Relaxed structures from a DFT study of Si on P's site in InP (F-43m)

They can include metastable forms and reference structures, such as a clean host or a free molecule. Learned potentials proposed many of the starting structures, and made any amorphous part.

A periodic cell (In128P127Si, charge -1), relaxed in DD-r2SCAN (10.3% exact exchange):
256
Lattice="-11.784 11.784 11.784 11.784 -11.784 11.784 11.784 11.784 -11.784" pbc="T T T"
In 11.789 8.838 -8.832
In 8.838 11.784 -8.837
P 13.261 7.364 -7.36
P 10.312 10.311 -7.363
P 7.364 13.258 -7.363
In 11.784 5.89 -5.891
In 17.673 5.889 -5.89
In 8.837 8.837 -5.894
P 7.36 4.424 -4.418
P 19.147 4.416 -4.418
P 4.418 7.365 -4.419
P 10.31 7.365 -4.419
P 7.36 10.306 -4.42
P 10.3 13.246 -4.418
P 4.418 13.257 -4.419
In 5.89 2.947 -2.944
In 11.785 2.943 -2.945
In 2.947 5.894 -2.943
In 8.837 5.893 -2.944
In 14.731 5.889 -2.948
In 5.889 8.836 -2.943
In 11.784 8.84 -2.947
In 2.947 11.783 -2.944
In 8.831 11.778 -2.946
In 5.893 14.731 -2.947
P 1.474 1.475 -1.473
P 19.152 1.475 -1.469
P 4.419 4.42 -1.47
P 10.312 4.419 -1.474
P 16.203 4.416 -1.474
P 1.474 7.366 -1.47
P 7.363 7.364 -1.47
P 13.261 7.366 -1.477
P 4.418 10.31 -1.47
P 10.309 10.309 -1.473
P 1.472 13.258 -1.475
P 7.363 13.255 -1.473
P 4.419 16.208 -1.477
In 0.001 0 0.001
In 17.672 0.009 0.009
In 2.945 2.947 0.004
In 8.838 2.945 -0.001
In 14.729 2.943 -0.001
In 0.001 5.891 0.004
In 5.89 5.893 0.01
In 11.789 5.892 -0.006
In 17.674 5.89 -0.001
In 2.947 8.837 0.01
In 8.836 8.839 0.004
In -0.001 11.784 -0.001
In 5.892 11.783 0.004
In 11.783 11.783 0.001
In 2.946 14.736 -0.006
In 8.836 14.729 0.001
In 2.943 20.621 -0.001
P 1.474 -1.473 1.475
P 19.152 -1.469 1.476
P -1.472 1.474 1.475
P 4.419 1.462 1.463
P 10.312 1.471 1.472
P 16.203 1.483 1.484
P 1.474 4.421 1.475
P 7.368 4.415 1.471
P 13.258 4.419 1.472
P 4.418 7.365 1.481
P 10.321 7.365 1.463
P 1.469 10.315 1.471
P 7.362 10.309 1.475
P 13.256 10.309 1.475
P 4.418 13.267 1.463
P 10.309 13.255 1.475
P 1.472 16.205 1.472
P 7.363 16.203 1.475
P -1.463 19.149 1.484
In 5.89 -2.944 2.947
In 2.945 0.003 2.947
In 8.838 -0.001 2.946
In 14.729 -0.001 2.943
In 0.001 2.948 2.948
In 5.888 2.937 2.938
In 11.785 2.945 2.946
In -2.943 5.891 2.947
In 8.846 5.895 2.938
In 14.727 5.893 2.947
In -0.009 8.834 2.938
In 11.78 8.839 2.947
In -2.948 11.785 2.946
In 2.949 11.793 2.938
In 8.835 11.782 2.948
In -0.001 14.731 2.946
In 5.892 14.727 2.947
In 2.946 17.674 2.947
In 17.675 2.952 2.952
In 2.946 5.892 2.965
In 5.891 8.838 2.965
P 7.36 -4.418 4.424
P 19.147 -4.418 4.416
P 4.419 -1.47 4.421
P 10.312 -1.475 4.419
P 16.203 -1.474 4.416
P 1.474 1.475 4.421
P 7.368 1.471 4.415
P 13.258 1.471 4.419
P -1.472 4.421 4.421
P 4.432 4.403 4.404
P 10.313 4.415 4.416
P 16.201 4.424 4.424
P -4.417 7.366 4.421
P 1.457 7.379 4.404
P 7.38 7.351 4.404
P 13.254 7.364 4.421
P -1.476 10.315 4.416
P 4.405 10.327 4.404
P 10.309 10.309 4.421
P -4.421 13.259 4.419
P 1.469 13.259 4.416
P 7.362 13.255 4.421
P -1.475 16.205 4.419
P 4.418 16.2 4.421
In 11.784 -5.891 5.89
In 17.673 -5.89 5.889
In 2.947 -2.943 5.894
In 8.837 -2.944 5.893
In 14.731 -2.948 5.889
In 0.001 0.003 5.892
In 5.89 0.009 5.894
In 11.789 -0.006 5.892
In 17.674 -0.001 5.89
In -2.943 2.947 5.892
In 8.846 2.937 5.896
In 14.727 2.947 5.893
In 2.946 2.964 5.893
In -5.889 5.894 5.894
In 0.018 5.892 5.893
In 5.878 5.905 5.905
In 11.774 5.893 5.894
In -2.937 8.837 5.894
In 2.959 8.825 5.905
In 8.819 8.838 5.893
In 14.726 8.836 5.894
In -5.891 11.783 5.893
In -0.009 11.793 5.896
In 5.891 11.766 5.893
In 11.78 11.783 5.892
In -2.953 14.736 5.893
In 2.947 14.721 5.894
In 8.836 14.727 5.892
P 13.261 -7.36 7.364
P 4.418 -4.419 7.365
P 10.31 -4.419 7.365
P 1.474 -1.47 7.366
P 7.363 -1.47 7.364
P 13.261 -1.478 7.366
P 4.418 1.481 7.365
P 10.321 1.462 7.365
P -4.417 4.42 7.366
P 1.457 4.403 7.379
P 7.38 4.403 7.351
P 13.254 4.42 7.365
P -7.366 7.365 7.365
P -1.466 7.365 7.365
Si 4.418 7.365 7.365
P 10.303 7.365 7.365
P -4.417 10.31 7.365
P 1.457 10.327 7.352
P 7.38 10.327 7.379
P 13.254 10.31 7.366
P 4.418 13.249 7.365
P -7.366 13.257 7.365
P -1.484 13.267 7.365
P 1.474 16.2 7.365
In 11.789 -8.832 8.838
In 8.837 -5.894 8.837
In 5.889 -2.943 8.836
In 11.784 -2.947 8.84
In 2.947 0.009 8.837
In 8.836 0.003 8.839
In -0.009 2.937 8.835
In 11.78 2.947 8.839
In 5.891 2.964 8.838
In -2.937 5.893 8.837
In 2.959 5.905 8.825
In 8.819 5.892 8.838
In 14.726 5.894 8.836
In -5.89 8.836 8.836
In 0.018 8.838 8.838
In 5.878 8.825 8.825
In 11.774 8.837 8.837
In -2.943 11.783 8.839
In 2.946 11.766 8.838
In 8.846 11.793 8.835
In 5.89 14.721 8.837
P 10.312 -7.363 10.311
P 7.36 -4.42 10.307
P 4.418 -1.47 10.31
P 10.309 -1.473 10.31
P 1.469 1.471 10.315
P 7.362 1.475 10.309
P -1.476 4.415 10.315
P 4.405 4.403 10.327
P 10.308 4.421 10.309
P -4.417 7.364 10.31
P 1.457 7.351 10.327
P 7.38 7.379 10.327
P 13.254 7.366 10.31
P -7.367 10.306 10.307
P -1.472 10.309 10.309
P 4.432 10.327 10.327
P 10.313 10.315 10.315
P -4.42 13.255 10.31
P 1.474 13.255 10.309
In 8.838 -8.837 11.785
In 2.947 -2.944 11.784
In 8.831 -2.946 11.778
In 5.892 0.003 11.783
In 2.949 2.937 11.793
In 8.836 2.948 11.782
In -5.891 5.893 11.783
In -0.009 5.895 11.793
In 5.891 5.892 11.766
In 11.78 5.891 11.783
In -2.943 8.839 11.783
In 2.946 8.838 11.766
In 8.846 8.834 11.793
In -5.893 11.778 11.778
In 0.001 11.782 11.782
P 10.3 -4.419 13.247
P 4.418 7.365 13.25
P 7.364 -7.363 13.259
P 4.418 -4.419 13.257
P 7.363 -1.473 13.256
P 4.418 1.462 13.268
P 10.309 1.474 13.256
P 1.469 4.415 13.26
P 7.362 4.421 13.255
P -7.366 7.365 13.257
P -1.484 7.365 13.268
P -4.42 10.309 13.256
P 1.474 10.309 13.255
In 5.893 -2.947 14.731
In 2.946 -0.006 14.736
In -0.001 2.945 14.732
In 5.892 2.947 14.727
In -2.953 5.892 14.736
In 2.947 5.893 14.721
In 8.836 5.891 14.727
In 0.001 8.839 14.727
In 5.89 8.837 14.721
P 4.419 -1.478 16.208
P 1.472 1.471 16.205
P -1.475 4.419 16.205
P 4.418 4.42 16.2
P 1.474 7.364 16.2
In 2.946 2.947 17.674
P -1.463 1.483 19.15
In 2.943 -0.001 20.621

A periodic cell (In128P127Si, net moment 1 μB), relaxed in r2SCAN:
256
Lattice="-11.8135 11.8135 11.8135 11.8135 -11.8135 11.8135 11.8135 11.8135 -11.8135" pbc="T T T"
In 11.821 8.86 -8.851
In 8.861 11.815 -8.857
P 13.295 7.382 -7.378
P 10.337 10.336 -7.382
P 7.382 13.291 -7.382
In 11.813 5.906 -5.906
In 17.718 5.903 -5.905
In 8.859 8.859 -5.908
In 5.905 11.813 -5.907
In 11.811 11.813 -5.905
P 7.381 4.432 -4.43
P 13.29 4.428 -4.43
P 19.195 4.428 -4.429
P 4.429 7.384 -4.431
P 10.336 7.383 -4.43
P 7.378 10.332 -4.432
P 4.43 13.29 -4.43
P 10.323 13.277 -4.431
In 5.905 2.954 -2.954
In 2.954 5.91 -2.953
In 8.859 5.907 -2.955
In 14.766 5.904 -2.953
In 5.903 8.859 -2.953
In 11.813 8.861 -2.954
In 2.954 11.814 -2.953
In 8.851 11.806 -2.953
In 5.908 14.768 -2.954
In 2.953 17.723 -2.954
P 1.478 1.478 -1.477
P 7.383 1.476 -1.477
P 19.2 1.48 -1.473
P 4.43 4.431 -1.476
P 10.337 4.43 -1.477
P 16.243 4.428 -1.477
P 1.476 7.384 -1.476
P 7.382 7.382 -1.476
P 13.291 7.384 -1.477
P 4.429 10.336 -1.476
P 10.335 10.335 -1.477
P 1.477 13.292 -1.479
P 7.382 13.289 -1.477
P 4.431 16.249 -1.482
P 1.475 19.198 -1.477
In 0.004 0.003 0.003
In 17.724 0.002 0.003
In 14.768 2.949 -0.002
In 2.952 2.956 -0.001
In 8.86 2.953 -0.002
In 5.902 5.911 0.001
In 11.816 5.905 -0.003
In 17.719 5.906 0
In 2.95 8.862 0.002
In 8.857 8.861 -0.001
In 5.905 11.815 0
In 11.81 11.809 0.003
In 2.953 14.775 -0.007
In 8.856 14.765 0.002
In 0 17.721 0.002
P 1.478 -1.477 1.479
P 7.383 -1.477 1.477
P 19.2 -1.474 1.481
P -1.477 1.478 1.478
P 4.427 1.474 1.474
P 10.336 1.477 1.477
P 16.243 1.48 1.481
P 1.474 4.43 1.475
P 7.381 4.432 1.478
P 13.29 4.43 1.476
P 4.427 7.386 1.48
P 10.34 7.386 1.474
P 1.471 10.342 1.472
P 7.383 10.339 1.475
P -1.478 13.291 1.476
P 4.43 13.303 1.464
P 10.335 13.289 1.478
P 1.477 16.245 1.476
P -1.464 19.196 1.49
In 14.768 -0.003 2.95
In 5.906 2.948 2.948
In 8.866 5.907 2.947
In -0.018 8.862 2.935
In 2.951 11.83 2.936
In 5.905 -2.955 2.954
In 2.952 -0.001 2.956
In 8.86 -0.002 2.953
In -0.002 2.955 2.955
In 11.815 2.953 2.953
In 17.722 2.956 2.956
In -2.953 5.906 2.954
In 2.942 5.913 2.956
In 14.768 5.907 2.954
In 5.9 8.871 2.956
In 11.814 8.861 2.956
In 8.858 11.814 2.955
In -0.002 14.77 2.952
In 5.906 14.766 2.954
In -2.954 17.72 2.953
In 2.954 17.719 2.955
P 7.381 -4.43 4.432
P 13.29 -4.43 4.429
P 19.195 -4.43 4.429
P 4.43 -1.476 4.431
P 10.337 -1.477 4.43
P 16.243 -1.477 4.429
P 1.474 1.475 4.43
P 7.381 1.478 4.433
P 13.29 1.476 4.43
P -1.478 4.431 4.431
P 4.422 4.426 4.426
P 10.335 4.432 4.432
P 16.243 4.432 4.432
P -4.429 7.384 4.431
P 1.45 7.395 4.407
P 7.389 7.391 4.425
P 13.289 7.382 4.431
P -1.482 10.34 4.426
P 10.338 10.339 4.43
P 4.418 10.362 4.407
P -4.432 13.291 4.431
P 1.473 13.294 4.427
P 7.382 13.29 4.431
P -1.478 16.245 4.431
P 4.429 16.242 4.431
In 11.813 -5.906 5.906
In 17.719 -5.906 5.904
In 2.954 -2.953 5.91
In 8.859 -2.955 5.908
In 14.766 -2.954 5.905
In 5.902 0.001 5.911
In 11.816 -0.003 5.906
In 8.866 2.948 5.907
In -2.953 2.954 5.907
In 2.942 2.956 5.914
In 14.768 2.954 5.908
In -5.904 5.908 5.908
In 0.01 5.906 5.906
In 5.921 5.894 5.893
In 11.812 5.911 5.911
In 2.969 8.843 5.879
In -2.949 8.859 5.907
In 8.857 8.871 5.913
In -5.906 11.813 5.908
In -0.003 11.816 5.902
In 5.907 11.803 5.906
In -2.956 14.769 5.905
In 2.953 14.762 5.907
In 8.859 14.766 5.907
P 13.295 -7.378 7.382
P 4.429 -4.431 7.384
P 10.336 -4.43 7.384
P 1.477 -1.476 7.384
P 7.382 -1.476 7.383
P 13.29 -1.478 7.385
P 4.427 1.48 7.386
P 10.339 1.474 7.386
P -4.429 4.431 7.384
P 1.45 4.407 7.396
P 7.388 4.426 7.391
P 13.289 4.431 7.383
P -7.383 7.384 7.384
P -1.474 7.383 7.383
Si 4.413 7.399 7.4
P 10.333 7.386 7.386
P -4.429 10.336 7.384
P 1.473 10.34 7.368
P 7.406 10.362 7.396
P -7.384 13.29 7.383
P -1.481 13.294 7.384
P 4.43 13.286 7.383
In 2.968 5.881 8.845
In 5.934 8.843 8.845
In 11.821 -8.852 8.86
In 8.859 -5.908 8.859
In 5.903 -2.953 8.859
In 11.812 -2.954 8.861
In 2.951 0.002 8.863
In 8.857 -0.001 8.862
In -0.018 2.936 8.862
In 5.9 2.956 8.871
In 11.814 2.956 8.862
In -2.949 5.907 8.86
In 8.857 5.913 8.871
In -5.905 8.86 8.86
In 0.017 8.853 8.854
In 11.811 8.862 8.863
In -8.861 11.814 8.859
In -2.95 11.811 8.859
In 2.959 11.795 8.854
In 8.878 11.83 8.862
In 0.002 14.763 8.859
In 5.906 14.762 8.86
P 10.337 -7.382 10.336
P 7.378 -4.432 10.332
P 4.429 -1.476 10.337
P 10.334 -1.477 10.335
P 1.471 1.472 10.342
P 7.383 1.475 10.339
P -1.482 4.426 10.34
P 10.338 4.43 10.339
P -4.429 7.384 10.337
P 1.472 7.367 10.341
P -7.385 10.336 10.336
P -1.472 10.333 10.333
P 4.446 10.34 10.34
P 10.341 10.342 10.342
P 1.48 13.284 10.333
P 4.417 4.407 10.363
P 7.406 7.395 10.363
In 8.861 -8.857 11.816
In 11.811 -5.906 11.813
In 2.954 -2.953 11.814
In 8.851 -2.953 11.806
In 5.905 0 11.816
In 11.81 0.002 11.81
In 2.951 2.936 11.831
In 8.858 2.955 11.815
In -5.906 5.907 11.814
In -0.004 5.902 11.817
In 5.907 5.906 11.804
In -8.861 8.859 11.814
In -2.95 8.859 11.811
In 2.959 8.853 11.796
In 8.878 8.862 11.831
In -5.906 11.811 11.811
In 0.003 11.81 11.81
P 7.382 -7.382 13.291
P 4.43 -4.43 13.29
P 10.323 -4.431 13.277
P 1.477 -1.479 13.292
P 7.381 -1.478 13.29
P 4.43 1.464 13.304
P -4.432 4.431 13.292
P 1.473 4.426 13.295
P 7.382 4.431 13.291
P -7.384 7.383 13.291
P -1.481 7.383 13.295
P 4.43 7.383 13.287
P 1.48 10.333 13.285
In 5.908 -2.954 14.768
In 2.953 -0.008 14.775
In 8.856 0.002 14.765
In -0.003 2.951 14.77
In 5.906 2.954 14.766
In -2.957 5.905 14.77
In 2.953 5.907 14.762
In 0.002 8.859 14.763
In 5.906 8.859 14.762
P 4.431 -1.482 16.249
P 1.477 1.476 16.245
P -1.478 4.431 16.245
P 4.429 4.431 16.242
In 2.953 -2.955 17.723
In 0 0.002 17.722
In 2.954 2.954 17.719
P 1.475 -1.477 19.198
P -1.465 1.49 19.196

A periodic cell (In128P127Si, charge -1), relaxed in r2SCAN:
256
Lattice="-11.8135 11.8135 11.8135 11.8135 -11.8135 11.8135 11.8135 11.8135 -11.8135" pbc="T T T"
In 11.819 8.86 -8.854
In 8.86 11.814 -8.859
P 13.294 7.382 -7.378
P 10.338 10.337 -7.381
P 7.383 13.292 -7.381
In 11.814 5.905 -5.905
In 17.718 5.904 -5.904
In 8.859 8.859 -5.909
P 7.378 4.435 -4.429
P 19.195 4.427 -4.429
P 4.429 7.383 -4.43
P 10.336 7.383 -4.43
P 7.378 10.332 -4.431
P 4.429 13.29 -4.43
P 10.326 13.28 -4.43
In 5.905 2.954 -2.951
In 11.814 2.95 -2.952
In 8.859 5.908 -2.951
In 14.768 5.904 -2.955
In 5.904 8.858 -2.95
In 11.814 8.862 -2.954
In 2.954 11.813 -2.951
In 8.854 11.807 -2.953
In 5.908 14.768 -2.954
In 2.955 5.909 -2.95
P 1.478 1.478 -1.476
P 19.2 1.478 -1.473
P 4.43 4.431 -1.473
P 10.338 4.43 -1.478
P 16.244 4.427 -1.478
P 1.477 7.384 -1.473
P 7.382 7.383 -1.473
P 13.294 7.384 -1.481
P 4.429 10.335 -1.473
P 10.335 10.335 -1.476
P 1.476 13.292 -1.478
P 7.381 13.289 -1.476
P 4.431 16.248 -1.481
In 0 0 0.001
In 17.716 0.009 0.009
In 2.952 2.954 0.003
In 8.86 2.953 -0.001
In 14.765 2.95 -0.001
In 0 5.906 0.004
In 5.905 5.908 0.01
In 11.819 5.907 -0.006
In 17.718 5.905 -0.001
In 2.954 8.859 0.01
In 8.859 8.861 0.003
In -0.001 11.814 -0.001
In 5.907 11.812 0.003
In 2.953 14.773 -0.006
In 2.951 20.672 -0.001
P 1.478 -1.477 1.479
P 19.2 -1.473 1.479
P -1.476 1.478 1.478
P 4.43 1.466 1.467
P 10.337 1.475 1.476
P 16.243 1.487 1.487
P 1.478 4.432 1.479
P 7.386 4.426 1.475
P 13.291 4.43 1.475
P 4.429 7.383 1.485
P 10.347 7.383 1.467
P 1.472 10.34 1.475
P 7.381 10.335 1.479
P 4.429 13.301 1.467
P 10.335 13.289 1.478
P 1.476 16.245 1.475
P -1.467 19.197 1.487
In 5.902 2.945 2.945
In 8.868 5.91 2.945
In -0.009 8.856 2.945
In 2.957 11.822 2.945
In 5.905 -2.951 2.955
In 11.814 -2.953 2.95
In 2.952 0.003 2.955
In 8.86 -0.001 2.953
In 14.765 -0.001 2.951
In 0.001 2.955 2.955
In 11.814 2.953 2.953
In 17.719 2.959 2.96
In -2.951 5.906 2.955
In 2.953 5.907 2.972
In 14.764 5.908 2.955
In 5.906 8.86 2.972
In 11.81 8.861 2.955
In -2.955 11.814 2.953
In 8.858 11.812 2.955
In -0.001 14.768 2.953
In 5.907 14.764 2.955
In 2.954 17.718 2.955
P 7.378 -4.429 4.435
P 19.195 -4.429 4.427
P 4.43 -1.474 4.432
P 10.338 -1.478 4.43
P 16.244 -1.478 4.427
P 1.478 1.479 4.432
P 7.386 1.475 4.427
P 13.291 1.475 4.43
P -1.475 4.432 4.432
P 4.444 4.415 4.415
P 10.338 4.426 4.427
P 16.242 4.435 4.435
P -4.428 7.384 4.432
P 1.461 7.397 4.415
P 7.398 7.369 4.415
P 13.287 7.383 4.432
P -1.479 10.34 4.427
P 10.334 10.335 4.432
P 4.415 10.352 4.415
P -4.432 13.292 4.43
P 1.472 13.292 4.427
P 7.381 13.288 4.432
P -1.479 16.245 4.43
P 4.429 16.24 4.432
In 11.814 -5.906 5.905
In 17.718 -5.905 5.904
In 2.955 -2.95 5.909
In 8.859 -2.951 5.908
In 14.768 -2.956 5.904
In 0 0.003 5.906
In 5.905 0.009 5.909
In 11.819 -0.006 5.907
In 17.718 -0.001 5.905
In 8.868 2.945 5.911
In -2.951 2.954 5.906
In 2.953 2.972 5.907
In 14.764 2.954 5.908
In -5.904 5.909 5.909
In 0.018 5.907 5.907
In 5.893 5.92 5.921
In 11.804 5.908 5.908
In 2.966 8.846 5.921
In -2.945 8.859 5.908
In 8.841 8.86 5.907
In 14.763 8.858 5.909
In -5.905 11.813 5.908
In -0.009 11.822 5.911
In 5.906 11.795 5.907
In 11.81 11.812 5.906
In -2.96 14.773 5.907
In 2.954 14.757 5.909
In 8.859 14.764 5.906
P 13.294 -7.379 7.383
P 4.429 -4.43 7.384
P 10.336 -4.43 7.384
P 1.477 -1.474 7.385
P 7.382 -1.474 7.383
P 13.294 -1.482 7.385
P 4.429 1.485 7.384
P 10.347 1.466 7.384
P -4.428 4.431 7.385
P 1.461 4.415 7.398
P 7.398 4.415 7.37
P 13.287 4.431 7.383
P -7.384 7.383 7.384
P -1.469 7.383 7.384
Si 4.43 7.383 7.384
P 10.328 7.383 7.384
P -4.428 10.335 7.383
P 13.287 10.335 7.385
P 1.461 10.352 7.37
P 7.398 10.352 7.398
P -7.384 13.29 7.384
P -1.488 13.301 7.384
P 4.429 13.282 7.384
P 1.477 16.24 7.383
In 2.966 5.92 8.847
In 5.893 8.847 8.847
In 11.819 -8.854 8.86
In 8.859 -5.909 8.859
In 5.904 -2.95 8.858
In 11.814 -2.955 8.863
In 2.954 0.009 8.859
In 8.859 0.003 8.861
In -0.009 2.945 8.857
In 5.906 2.972 8.86
In 11.81 2.954 8.861
In -2.945 5.908 8.859
In 8.841 5.907 8.86
In 14.763 5.909 8.858
In -5.904 8.858 8.858
In 0.018 8.86 8.86
In 11.804 8.859 8.859
In -2.951 11.812 8.861
In 2.953 11.795 8.86
In 8.868 11.822 8.857
In 5.905 14.757 8.859
P 10.338 -7.382 10.337
P 7.378 -4.431 10.332
P 4.429 -1.474 10.336
P 10.335 -1.477 10.336
P 1.472 1.475 10.341
P 7.381 1.479 10.335
P -1.479 4.426 10.341
P 10.334 4.432 10.335
P -4.428 7.383 10.336
P 13.287 7.384 10.336
P -7.385 10.332 10.332
P -1.475 10.335 10.335
P 10.338 10.34 10.341
P -4.431 13.289 10.335
P 1.478 13.288 10.335
P 4.415 4.415 10.353
P 1.461 7.369 10.353
P 7.398 7.397 10.353
P 4.444 10.352 10.353
In 8.86 -8.859 11.814
In 2.954 -2.951 11.813
In 8.854 -2.954 11.808
In -0.001 -0.001 11.814
In 5.907 0.003 11.813
In 2.957 2.945 11.822
In -2.955 2.953 11.814
In 8.858 2.955 11.812
In -5.905 5.908 11.813
In -0.009 5.91 11.822
In 5.906 5.907 11.796
In 11.81 5.906 11.813
In -2.951 8.861 11.813
In 2.953 8.86 11.796
In 8.868 8.856 11.822
In -5.908 11.807 11.808
In 0.001 11.812 11.812
P 7.383 -7.382 13.292
P 4.429 -4.43 13.291
P 10.326 -4.43 13.28
P 1.476 -1.478 13.292
P 7.381 -1.477 13.289
P 4.429 1.466 13.301
P 10.335 1.478 13.289
P -4.432 4.43 13.292
P 1.472 4.426 13.292
P 7.381 4.432 13.289
P -7.384 7.383 13.291
P -1.488 7.383 13.301
P 4.429 7.383 13.282
P -4.431 10.335 13.289
P 1.478 10.335 13.289
In 5.908 -2.955 14.768
In 2.953 -0.006 14.773
In -0.001 2.953 14.768
In 5.907 2.954 14.764
In -2.96 5.907 14.773
In 2.954 5.908 14.758
In 8.859 5.906 14.764
In 5.905 8.859 14.758
P 4.431 -1.482 16.249
P 1.476 1.475 16.246
P -1.479 4.43 16.246
P 4.429 4.431 16.241
P 1.477 7.383 16.241
In 2.954 2.954 17.718
P -1.467 1.487 19.197
In 2.951 -0.001 20.673
